Relaxed surfaces of Ca11Bi10 (I4/mmm)

Miller indices refer to the conventional cell with roughly a = 12.3 Å, c = 17.8 Å. A slab's termination, or an adsorbate's site, needn't be the most stable one. Unless it was free, the lattice is the bulk crystal's, which may come from another functional.

A (101) slab with Bi6 beyond the crystal's formula (Bi26Ca22), relaxed in r2SCAN+rVV10:
48
Lattice="12.2238 0 0 -6.1119 10.7394 0 0 0 26.2514" pbc="T T F"
Bi -3.851 7.41 8.03
Bi 3.851 7.41 8.03
Bi 0 8.547 7.964
Bi -2.662 10.133 8.514
Bi 2.662 10.133 8.514
Ca 6.112 9.651 8.792
Ca -2.067 4.958 9.059
Ca 2.067 4.958 9.059
Bi 0 2.503 9.312
Bi 4.578 2.816 9.419
Bi 7.646 2.816 9.419
Ca 6.112 5.944 9.954
Ca 0 10.591 10.518
Bi 0 7.067 10.6
Ca -3.069 8.025 11.287
Ca 3.069 8.025 11.287
Ca 2.019 1.203 11.373
Ca 10.205 1.203 11.373
Bi 3.666 4.469 11.879
Bi 8.558 4.469 11.879
Bi 6.112 8.957 12.02
Ca 0 4.387 12.363
Ca 6.112 2.552 12.604
Bi 4.215 0 13.126
Bi 8.009 0 13.126
Ca 0 8.187 13.648
Ca 6.112 6.353 13.888
Bi 0 1.783 14.232
Bi -2.446 6.271 14.372
Bi 2.446 6.271 14.372
Ca -4.093 9.537 14.879
Ca 4.093 9.537 14.879
Ca 3.043 2.714 14.964
Ca 9.181 2.714 14.964
Ca 6.112 0.148 15.734
Bi 6.112 3.672 15.652
Ca 0 4.795 16.298
Bi -1.534 7.924 16.832
Bi 1.534 7.924 16.832
Bi 6.112 8.237 16.94
Ca 4.045 5.781 17.192
Ca 8.179 5.781 17.192
Ca 0 1.089 17.46
Bi 3.45 0.606 17.737
Bi 8.774 0.606 17.737
Bi 2.261 3.33 18.221
Bi 9.963 3.33 18.221
Bi 6.112 2.192 18.288

A (101) slab with Bi10Ca2 beyond the crystal's formula (Bi50Ca46), relaxed in r2SCAN+rVV10:
96
Lattice="12.2238 0 0 0 21.4789 0 0 0 26.2514" pbc="T T F"
Ca 6.112 19.142 7.831
Bi 3.857 7.448 8.017
Bi 8.367 7.448 8.017
Bi 0 8.576 7.951
Bi 2.444 18.172 8.006
Bi 9.78 18.172 8.006
Bi 2.663 10.165 8.503
Bi 9.56 10.165 8.503
Ca 0 20.453 8.749
Bi 3.406 20.941 8.715
Bi 8.818 20.941 8.715
Ca 6.112 9.69 8.8
Ca 2.065 5 9.049
Ca 10.158 5 9.049
Ca 4.073 15.659 9.134
Ca 8.151 15.659 9.134
Bi 6.112 13.198 9.291
Bi 0 2.611 9.36
Bi 4.572 2.816 9.41
Bi 7.652 2.816 9.41
Bi 1.529 13.557 9.424
Bi 10.694 13.557 9.424
Ca 0 16.718 9.832
Ca 6.112 5.955 9.921
Ca 0 10.591 10.521
Ca 6.112 21.307 10.519
Bi 0 7.108 10.591
Bi 6.112 17.783 10.604
Ca 1.987 1.188 11.335
Ca 10.236 1.188 11.335
Ca 3.072 8.037 11.28
Ca 9.152 8.037 11.28
Ca 3.069 18.732 11.348
Ca 9.155 18.732 11.348
Ca 4.103 11.957 11.389
Ca 8.121 11.957 11.389
Bi 3.665 4.507 11.843
Bi 8.559 4.507 11.843
Bi 2.414 15.225 11.883
Bi 9.81 15.225 11.883
Bi 6.112 8.963 12.018
Bi 0 19.679 11.979
Ca 0 4.405 12.369
Ca 6.112 15.193 12.431
Ca 6.112 2.606 12.602
Ca 0 13.284 12.608
Bi 4.203 0 13.126
Bi 8.021 0 13.126
Bi 1.902 10.739 13.126
Bi 10.321 10.739 13.126
Ca 0 8.195 13.643
Ca 6.112 18.873 13.649
Ca 6.112 6.286 13.821
Ca 0 17.074 13.882
Bi 6.112 12.515 14.233
Bi 0 1.8 14.273
Bi 2.414 6.253 14.368
Bi 9.81 6.253 14.368
Bi 3.665 16.972 14.409
Bi 8.559 16.972 14.409
Ca 3.069 2.746 14.903
Ca 9.155 2.746 14.903
Ca 4.103 9.522 14.863
Ca 8.121 9.522 14.863
Ca 1.987 20.291 14.917
Ca 10.236 20.291 14.917
Ca 3.072 13.442 14.971
Ca 9.152 13.442 14.971
Bi 6.112 3.696 15.648
Ca 6.112 0.171 15.733
Ca 0 10.888 15.73
Bi 0 14.371 15.66
Ca 6.112 15.524 16.33
Ca 0 4.761 16.419
Bi 1.529 7.922 16.828
Bi 10.694 7.922 16.828
Bi 4.572 18.663 16.842
Bi 7.652 18.663 16.842
Bi 0 18.868 16.892
Bi 6.112 8.281 16.96
Ca 4.073 5.819 17.118
Ca 8.151 5.819 17.118
Ca 2.065 16.478 17.202
Ca 10.158 16.478 17.202
Bi 3.406 0.538 17.537
Bi 8.818 0.538 17.537
Ca 0 1.026 17.503
Ca 6.112 11.789 17.451
Bi 2.663 11.314 17.749
Bi 9.56 11.314 17.749
Bi 2.444 3.307 18.246
Bi 9.78 3.307 18.246
Bi 3.857 14.031 18.234
Bi 8.367 14.031 18.234
Bi 0 12.903 18.3
Ca 6.112 2.337 18.421

A (101) slab with Bi14Ca2 beyond the crystal's formula (Bi34Ca24), relaxed in r2SCAN+rVV10:
58
Lattice="12.2238 0 0 -6.1119 10.7394 0 0 0 28.1408" pbc="T T F"
Bi 0 5.139 7.209
Bi 1.645 2.618 7.886
Bi 10.579 2.618 7.886
Bi 4.56 4.552 7.899
Bi 7.663 4.552 7.899
Ca 0 8.208 8.653
Bi -3.797 7.407 8.922
Bi 3.797 7.407 8.922
Bi -2.677 10.364 9.529
Bi 2.677 10.364 9.529
Ca 6.112 9.672 9.613
Ca -1.905 5.156 10.034
Ca 1.905 5.156 10.034
Bi 4.458 2.571 10.282
Bi 7.765 2.571 10.282
Bi 0 2.505 10.444
Ca 6.112 5.932 10.786
Ca 0 10.382 11.451
Bi 0 7.171 11.644
Ca -3.058 8.029 12.21
Ca 3.058 8.029 12.21
Ca 1.996 1.028 12.388
Ca 10.228 1.028 12.388
Bi 3.543 4.456 12.776
Bi 8.681 4.456 12.776
Bi 6.112 8.898 12.944
Ca 6.112 2.58 13.474
Ca 0 4.573 13.457
Bi 4.262 0 14.07
Bi 7.962 0 14.07
Ca 6.112 6.167 14.683
Ca 0 8.16 14.667
Bi 0 1.842 15.197
Bi -2.569 6.284 15.365
Bi 2.569 6.284 15.365
Ca -4.116 9.711 15.753
Ca 4.116 9.711 15.753
Ca 3.054 2.71 15.931
Ca 9.17 2.71 15.931
Bi 6.112 3.568 16.496
Ca 6.112 0.357 16.689
Ca 0 4.807 17.355
Bi 6.112 8.234 17.696
Bi -1.653 8.169 17.859
Bi 1.653 8.169 17.859
Ca 4.207 5.584 18.107
Ca 8.017 5.584 18.107
Ca 0 1.067 18.528
Bi 3.435 0.376 18.611
Bi 8.788 0.376 18.611
Bi 2.315 3.333 19.219
Bi 9.909 3.333 19.219
Ca 6.112 2.532 19.488
Bi -1.552 6.188 20.242
Bi 1.552 6.188 20.242
Bi -4.467 8.122 20.255
Bi 4.467 8.122 20.255
Bi 6.112 5.6 20.932

A (101) slab with Bi4Ca2 beyond the crystal's formula (Bi24Ca24), relaxed in r2SCAN+rVV10:
48
Lattice="12.2238 0 0 -6.1119 10.7394 0 0 0 26.2514" pbc="T T F"
Ca 0 8.43 7.823
Bi -3.671 7.469 7.986
Bi 3.671 7.469 7.986
Bi -2.707 10.227 8.718
Bi 2.707 10.227 8.718
Ca 6.112 9.753 8.757
Ca -2.042 4.962 9.122
Ca 2.042 4.962 9.122
Bi 0 2.566 9.344
Bi 4.578 2.818 9.414
Bi 7.646 2.818 9.414
Ca 6.112 5.994 9.812
Ca 0 10.568 10.523
Bi 0 7.084 10.599
Ca -3.046 7.998 11.343
Ca 3.046 7.998 11.343
Ca 1.98 1.197 11.351
Ca 10.244 1.197 11.351
Bi 3.696 4.52 11.848
Bi 8.528 4.52 11.848
Bi 6.112 8.944 11.975
Ca 0 4.462 12.418
Ca 6.112 2.603 12.606
Bi 4.201 0 13.126
Bi 8.023 0 13.126
Ca 0 8.137 13.645
Ca 6.112 6.277 13.833
Bi 0 1.795 14.276
Bi -2.416 6.219 14.404
Bi 2.416 6.219 14.404
Ca 3.066 2.742 14.908
Ca 9.158 2.742 14.908
Ca -4.132 9.543 14.901
Ca 4.132 9.543 14.901
Ca 6.112 0.172 15.728
Bi 6.112 3.655 15.652
Ca 0 4.745 16.439
Bi -1.534 7.922 16.837
Bi 1.534 7.922 16.837
Bi 6.112 8.173 16.907
Ca 4.07 5.778 17.129
Ca 8.154 5.778 17.129
Bi 3.404 0.513 17.533
Bi 8.819 0.513 17.533
Ca 0 0.987 17.495
Bi 2.44 3.271 18.265
Bi 9.783 3.271 18.265
Ca 6.112 2.31 18.428

A (101) slab with Bi8Ca2 beyond the crystal's formula (Bi48Ca46), relaxed in r2SCAN+rVV10:
94
Lattice="12.2238 0 0 0 21.4789 0 0 0 26.2514" pbc="T T F"
Ca 0 8.514 7.791
Bi 3.697 7.531 7.93
Bi 8.527 7.531 7.93
Bi 1.655 18.282 7.935
Bi 10.569 18.282 7.935
Ca 6.112 9.781 8.737
Bi 2.71 10.271 8.731
Bi 9.514 10.271 8.731
Bi 3.106 20.803 8.897
Bi 9.117 20.803 8.897
Ca 0 21.054 8.87
Ca 2.067 5.034 9.041
Ca 10.157 5.034 9.041
Ca 4.017 15.82 9.127
Ca 8.206 15.82 9.127
Bi 4.57 2.745 9.308
Bi 7.654 2.745 9.308
Bi 0 2.711 9.413
Bi 6.112 13.417 9.358
Bi 1.543 13.579 9.469
Bi 10.68 13.579 9.469
Ca 6.112 5.996 9.763
Ca 6.112 21.004 10.065
Ca 0 16.602 10.222
Bi 0 7.138 10.541
Ca 0 10.584 10.542
Bi 6.112 17.837 10.562
Ca 3.055 8.026 11.299
Ca 9.169 8.026 11.299
Ca 2.054 1.292 11.394
Ca 10.17 1.292 11.394
Ca 4.158 11.959 11.357
Ca 8.065 11.959 11.357
Ca 3.052 18.671 11.41
Ca 9.171 18.671 11.41
Bi 3.688 4.485 11.751
Bi 8.536 4.485 11.751
Bi 2.474 15.228 11.936
Bi 9.75 15.228 11.936
Bi 6.112 8.936 11.958
Bi 0 19.668 12.136
Ca 0 4.487 12.289
Ca 6.112 15.224 12.408
Ca 6.112 2.648 12.508
Ca 0 13.322 12.66
Bi 4.446 0 13.126
Bi 7.778 0 13.126
Bi 1.94 10.739 13.126
Bi 10.284 10.739 13.126
Ca 0 8.157 13.591
Ca 6.112 18.831 13.744
Ca 6.112 6.255 13.844
Ca 0 16.992 13.963
Bi 0 1.811 14.115
Bi 2.474 6.251 14.315
Bi 9.75 6.251 14.315
Bi 6.112 12.543 14.294
Bi 3.688 16.994 14.5
Bi 8.536 16.994 14.5
Ca 3.052 2.807 14.842
Ca 9.171 2.807 14.842
Ca 4.158 9.519 14.894
Ca 8.065 9.519 14.894
Ca 2.054 20.186 14.857
Ca 10.17 20.186 14.857
Ca 3.055 13.453 14.953
Ca 9.169 13.453 14.953
Bi 6.112 3.642 15.689
Ca 0 10.895 15.709
Bi 0 14.341 15.711
Ca 0 4.877 16.03
Ca 6.112 0.475 16.186
Ca 6.112 15.483 16.489
Bi 1.543 7.9 16.782
Bi 10.68 7.9 16.782
Bi 0 18.768 16.838
Bi 6.112 8.062 16.894
Bi 4.57 18.734 16.944
Bi 7.654 18.734 16.944
Ca 4.017 5.659 17.125
Ca 8.206 5.659 17.125
Ca 2.067 16.445 17.21
Ca 10.157 16.445 17.21
Ca 0 0.425 17.381
Bi 3.106 0.676 17.355
Bi 9.117 0.676 17.355
Bi 2.71 11.207 17.52
Bi 9.514 11.207 17.52
Ca 6.112 11.698 17.514
Bi 1.655 3.197 18.316
Bi 10.569 3.197 18.316
Bi 3.697 13.948 18.321
Bi 8.527 13.948 18.321
Ca 0 12.965 18.461

A (101) slab with Bi8Ca2 beyond the crystal's formula (Bi28Ca24), relaxed in r2SCAN+rVV10:
52
Lattice="12.2238 0 0 -6.1119 10.7394 0 0 0 27.6869" pbc="T T F"
Bi 4.596 4.572 7.661
Bi 7.628 4.572 7.661
Ca 0 8.477 8.479
Bi -3.77 7.329 8.661
Bi 3.77 7.329 8.661
Bi -2.616 10.357 9.281
Bi 2.616 10.357 9.281
Ca 6.112 9.786 9.369
Ca -2.017 4.926 9.913
Ca 2.017 4.926 9.913
Bi 0 2.516 10.08
Bi 4.495 2.485 10.081
Bi 7.729 2.485 10.081
Ca 6.112 5.995 10.621
Bi 0 7.077 11.282
Ca 0 10.371 11.3
Ca -3.04 8.027 11.958
Ca 3.04 8.027 11.958
Ca 1.927 1.116 12.121
Ca 10.297 1.116 12.121
Bi 3.633 4.511 12.637
Bi 8.59 4.511 12.637
Bi 6.112 8.926 12.624
Ca 0 4.46 13.156
Ca 6.112 2.6 13.32
Bi 4.212 0 13.843
Bi 8.012 0 13.843
Ca 0 8.14 14.366
Ca 6.112 6.279 14.531
Bi 0 1.813 15.062
Bi -2.478 6.228 15.05
Bi 2.478 6.228 15.05
Ca -4.185 9.623 15.566
Ca 4.185 9.623 15.566
Ca 3.072 2.713 15.729
Ca 9.152 2.713 15.729
Ca 6.112 0.368 16.386
Bi 6.112 3.662 16.405
Ca 0 4.745 17.066
Bi 6.112 8.223 17.607
Bi -1.617 8.255 17.606
Bi 1.617 8.255 17.606
Ca 4.094 5.814 17.773
Ca 8.129 5.814 17.773
Ca 0 0.953 18.318
Bi 3.496 0.383 18.406
Bi 8.728 0.383 18.406
Bi 2.341 3.41 19.026
Bi 9.882 3.41 19.026
Ca 6.112 2.263 19.208
Bi -1.516 6.167 20.026
Bi 1.516 6.167 20.026

A (101) slab with Bi6Ca4 beyond the crystal's formula (Bi86Ca92), relaxed in r2SCAN+rVV10:
178
Lattice="12.2238 0 0 0 21.4789 0 0 0 36.3026" pbc="T T F"
Ca 0.135 8.432 7.787
Ca 6.283 19.259 7.759
Bi 8.476 7.396 7.925
Bi 3.611 7.491 7.905
Bi 2.308 18.205 7.89
Bi 9.655 18.341 7.896
Bi 3.463 20.948 8.453
Ca 6.093 9.771 8.606
Bi 9.547 10.169 8.564
Ca 0.01 20.575 8.631
Bi 2.691 10.287 8.689
Bi 8.834 21.094 8.78
Ca 2.165 4.868 9.078
Ca 3.968 15.731 9.053
Ca 8.1 15.759 9.106
Ca 10.182 4.972 9.174
Bi 10.674 13.627 9.346
Bi 12.186 2.593 9.379
Bi 6.043 13.365 9.37
Bi 1.501 13.505 9.416
Bi 5 2.997 9.526
Ca 12.138 16.789 9.735
Ca 6.039 6.101 9.807
Ca 12.17 10.571 10.513
Bi 6.029 17.867 10.548
Ca 5.992 21.323 10.51
Bi 12.202 7.1 10.58
Ca 2.418 1.436 10.908
Ca 8.258 11.987 11.09
Ca 2.982 18.813 11.14
Ca 2.976 8.037 11.229
Ca 9.128 8.013 11.208
Ca 9.064 18.787 11.246
Ca 4.163 11.836 11.39
Ca 10.489 1.038 11.509
Bi 6.025 8.927 11.8
Bi 2.364 15.328 11.817
Bi 9.759 15.32 11.837
Bi 12.117 19.59 11.794
Bi 8.552 4.539 11.892
Bi 3.671 4.6 11.879
Ca 6.027 15.226 12.333
Ca 12.214 4.476 12.35
Ca 6.083 2.648 12.611
Ca 12.189 13.354 12.551
Bi 7.962 0.082 13.081
Bi 4.096 0.065 13.176
Bi 1.834 10.786 13.151
Bi 10.227 10.8 13.199
Ca 6 18.943 13.542
Ca 12.114 8.183 13.59
Ca 6.129 6.272 13.727
Ca 0.002 16.99 13.704
Bi 9.663 6.142 14.268
Ca 1.437 20.679 14.323
Bi 12.129 2.002 14.443
Ca 7.582 9.898 14.373
Bi 6.025 12.727 14.398
Bi 3.643 16.863 14.375
Bi 8.501 17.005 14.406
Bi 2.41 6.249 14.457
Ca 3.04 2.788 14.949
Ca 9.143 13.569 14.866
Ca 9.912 20.212 14.943
Ca 9.074 2.766 14.969
Ca 3.78 9.429 14.986
Ca 2.967 13.457 15
Bi 12.187 14.383 15.643
Ca 6.065 0.422 15.739
Bi 6.078 3.663 15.671
Ca 12.187 11.156 15.77
Ca 12.164 4.747 16.352
Ca 6.054 15.51 16.357
Bi 6.138 8.373 16.602
Bi 4.281 19.009 16.563
Bi 0.028 19.1 16.558
Bi 10.386 8.396 16.727
Bi 1.319 7.817 16.906
Bi 7.459 18.613 16.866
Ca 8.048 5.79 17.098
Ca 1.93 16.503 17.097
Ca 10.323 16.473 17.093
Ca 4.202 5.731 17.159
Ca 12.142 1.014 17.544
Ca 5.971 11.753 17.534
Bi 8.622 0.458 17.816
Bi 2.526 11.201 17.815
Bi 3.66 0.493 17.92
Bi 9.859 11.192 18.04
Bi 8.476 14.069 18.263
Bi 2.452 3.29 18.383
Bi 9.714 3.325 18.486
Bi 3.586 14.061 18.487
Ca 6.193 2.768 18.759
Ca 0.14 13.509 18.769
Ca 1.91 19.531 19.144
Ca 4.182 8.758 19.205
Ca 8.013 8.788 19.209
Ca 10.287 19.472 19.205
Bi 10.877 6.649 19.436
Bi 4.793 17.445 19.396
Bi 7.95 16.865 19.576
Bi 6.084 6.162 19.744
Bi 1.831 6.253 19.74
Bi 12.197 16.888 19.7
Ca 0.058 9.751 19.946
Ca 6.171 20.515 19.951
Ca 6.148 14.105 20.532
Bi 0.034 0.12 20.631
Ca 0.047 3.36 20.563
Bi 6.148 10.879 20.659
Ca 9.261 1.016 21.333
Ca 3.145 11.805 21.303
Ca 2.332 15.832 21.317
Ca 3.072 0.994 21.353
Ca 8.424 5.05 21.36
Ca 9.193 11.693 21.436
Bi 3.702 19.013 21.845
Bi 6.207 1.781 21.859
Bi 9.835 8.257 21.896
Bi 2.469 8.399 21.927
Bi 0.086 12.534 21.904
Ca 10.754 15.364 21.929
Ca 4.674 4.583 21.979
Bi 8.672 19.12 22.035
Ca 6.11 8.271 22.599
Ca 12.207 18.989 22.575
Ca 6.222 17.078 22.713
Ca 0.111 6.319 22.76
Bi 2.016 3.718 23.127
Bi 8.109 14.461 23.103
Bi 10.373 3.701 23.222
Bi 4.278 14.476 23.151
Ca 0.028 1.134 23.691
Ca 6.147 11.907 23.751
Ca 0.085 10.036 23.97
Ca 6.122 20.786 23.952
Bi 2.441 20.662 24.424
Bi 9.784 20.722 24.411
Bi 6.219 5.672 24.508
Bi 3.747 9.934 24.486
Bi 8.576 9.942 24.466
Bi 0.087 16.335 24.503
Ca 7.847 2.745 24.794
Ca 1.949 13.426 24.913
Ca 9.271 6.474 25.057
Ca 3.136 17.225 25.073
Ca 9.207 17.248 25.094
Ca 3.13 6.449 25.162
Ca 10.077 13.274 25.213
Ca 3.694 2.347 25.395
Bi 6.134 18.161 25.722
Ca 0.12 3.938 25.792
Bi 0.082 7.394 25.754
Ca 6.166 14.691 25.79
Ca 0.073 19.161 26.495
Ca 6.198 8.473 26.567
Bi 1.112 0.786 26.776
Bi 6.149 1.19 26.924
Bi 4.61 11.757 26.886
Bi 0.069 11.897 26.933
Bi 7.662 11.634 26.956
Ca 8.154 20.29 27.129
Ca 2.144 9.531 27.25
Ca 10.236 9.502 27.197
Ca 3.947 20.394 27.224
Bi 9.502 4.167 27.522
Bi 3.421 14.974 27.614
Ca 6.102 4.686 27.672
Bi 8.789 15.093 27.739
Ca 0.019 15.491 27.696
Bi 2.649 4.314 27.85
Bi 8.681 6.92 28.407
Bi 3.804 7.056 28.413
Bi 2.501 17.77 28.398
Bi 9.859 17.866 28.377
Ca 12.052 6.003 28.544
Ca 5.977 16.829 28.516

A (101) slab with Bi4Ca2 beyond the crystal's formula (Bi44Ca46), relaxed in r2SCAN+rVV10:
90
Lattice="12.2238 0 0 0 21.4789 0 0 0 26.2514" pbc="T T F"
Ca 0.025 8.384 7.8
Bi 3.633 7.384 7.925
Bi 8.516 7.395 7.883
Bi 2.114 18.318 8.089
Ca 6.098 9.608 8.616
Bi 9.536 10.18 8.564
Bi 2.706 10.146 8.747
Bi 3.404 20.984 8.917
Ca 4.058 15.92 8.986
Ca 0.326 20.795 8.962
Ca 2.017 4.905 9.145
Ca 10.133 4.961 9.142
Ca 8.071 15.618 9.155
Bi 5.993 13.357 9.315
Bi 10.785 13.659 9.309
Bi 12.107 2.53 9.438
Bi 4.627 2.773 9.398
Bi 1.665 13.545 9.387
Bi 7.721 2.683 9.459
Ca 6.119 5.9 9.754
Ca 0.192 16.69 10.052
Ca 6.17 21.162 10.401
Ca 12.184 10.573 10.483
Bi 6.279 17.922 10.451
Bi 12.209 7.069 10.595
Ca 8.166 11.901 11.09
Ca 9.182 8.005 11.168
Ca 3.014 7.943 11.295
Ca 4.197 11.783 11.343
Ca 2.064 1.379 11.44
Ca 3.102 18.779 11.381
Ca 10.362 1.284 11.728
Bi 2.532 15.233 11.841
Bi 9.893 15.345 11.751
Ca 9.124 18.604 11.785
Bi 8.546 4.428 11.89
Bi 3.694 4.451 11.864
Bi 6.094 8.853 11.856
Bi 12.129 19.637 11.993
Ca 5.996 15.222 12.292
Ca 12.2 4.551 12.502
Ca 6.136 2.492 12.608
Ca 0.063 13.355 12.562
Bi 1.907 10.779 13.146
Bi 10.294 10.857 13.117
Bi 4.205 21.44 13.105
Bi 8.042 21.362 13.135
Ca 12.2 8.248 13.643
Ca 6.135 6.188 13.75
Ca 6.049 18.863 13.69
Ca 0.116 16.996 13.959
Bi 6.206 12.581 14.259
Bi 0.018 1.886 14.395
Bi 2.417 6.288 14.387
Bi 9.789 6.312 14.362
Bi 3.58 16.985 14.411
Ca 7.973 9.455 14.523
Ca 9.211 13.614 14.467
Bi 8.442 16.873 14.5
Ca 4.048 9.361 14.811
Ca 3.009 13.439 14.87
Ca 1.915 20.435 14.908
Ca 3.098 2.797 14.957
Ca 9.154 2.734 15.083
Ca 10.169 20.317 15.162
Bi 6.126 3.67 15.656
Ca 6.151 0.166 15.768
Bi 12.057 14.296 15.801
Ca 12.165 11.056 15.851
Ca 5.919 15.528 16.2
Ca 12.217 4.84 16.498
Bi 10.615 8.057 16.792
Bi 6.228 8.209 16.814
Bi 1.484 7.967 16.853
Bi 7.551 18.559 16.943
Bi 4.447 18.674 16.864
Bi 0.119 18.861 16.937
Ca 4.095 5.835 17.106
Ca 8.202 5.778 17.109
Ca 10.264 16.6 17.096
Bi 2.708 11.235 17.335
Ca 5.786 11.423 17.289
Ca 2.054 16.298 17.265
Bi 3.406 0.593 17.504
Ca 0.014 1.131 17.635
Bi 8.8 0.559 17.688
Bi 3.997 13.9 18.162
Bi 2.479 3.355 18.327
Bi 9.82 3.345 18.368
Ca 6.087 2.355 18.452

A (101) slab with Bi8 beyond the crystal's formula (Bi28Ca22), relaxed in r2SCAN+rVV10:
50
Lattice="12.2238 0 0 -6.1119 10.7394 0 0 0 27.6869" pbc="T T F"
Bi 4.582 4.757 7.702
Bi 7.641 4.757 7.702
Bi -3.916 7.458 8.817
Bi 3.916 7.458 8.817
Bi -2.849 10.476 9.437
Bi 2.849 10.476 9.437
Ca 6.112 9.902 9.499
Ca -1.948 5.1 9.834
Ca 1.948 5.1 9.834
Bi 0 2.573 10.072
Bi 4.451 2.589 10.09
Bi 7.773 2.589 10.09
Ca 6.112 5.998 10.734
Ca 0 10.246 10.928
Bi 0 7.135 11.322
Ca -3.028 8.026 12.054
Ca 3.028 8.026 12.054
Ca 1.911 1.183 12.198
Ca 10.313 1.183 12.198
Bi 3.604 4.485 12.569
Bi 8.619 4.485 12.569
Bi 6.112 8.921 12.736
Ca 0 4.496 13.081
Ca 6.112 2.6 13.287
Bi 4.316 0 13.843
Bi 7.907 0 13.843
Ca 0 8.14 14.4
Ca 6.112 6.243 14.606
Bi 0 1.819 14.951
Bi -2.508 6.254 15.118
Bi 2.508 6.254 15.118
Ca -4.201 9.557 15.489
Ca 4.201 9.557 15.489
Ca 3.084 2.713 15.633
Ca 9.14 2.713 15.633
Bi 6.112 3.604 16.365
Ca 6.112 0.494 16.759
Ca 0 4.742 16.953
Bi -1.661 8.15 17.597
Bi 1.661 8.15 17.597
Bi 6.112 8.166 17.615
Ca 4.164 5.64 17.853
Ca 8.06 5.64 17.853
Bi 3.263 0.263 18.25
Bi 8.961 0.263 18.25
Ca 0 0.837 18.187
Bi 2.196 3.281 18.87
Bi 10.027 3.281 18.87
Bi -1.53 5.982 19.985
Bi 1.53 5.982 19.985
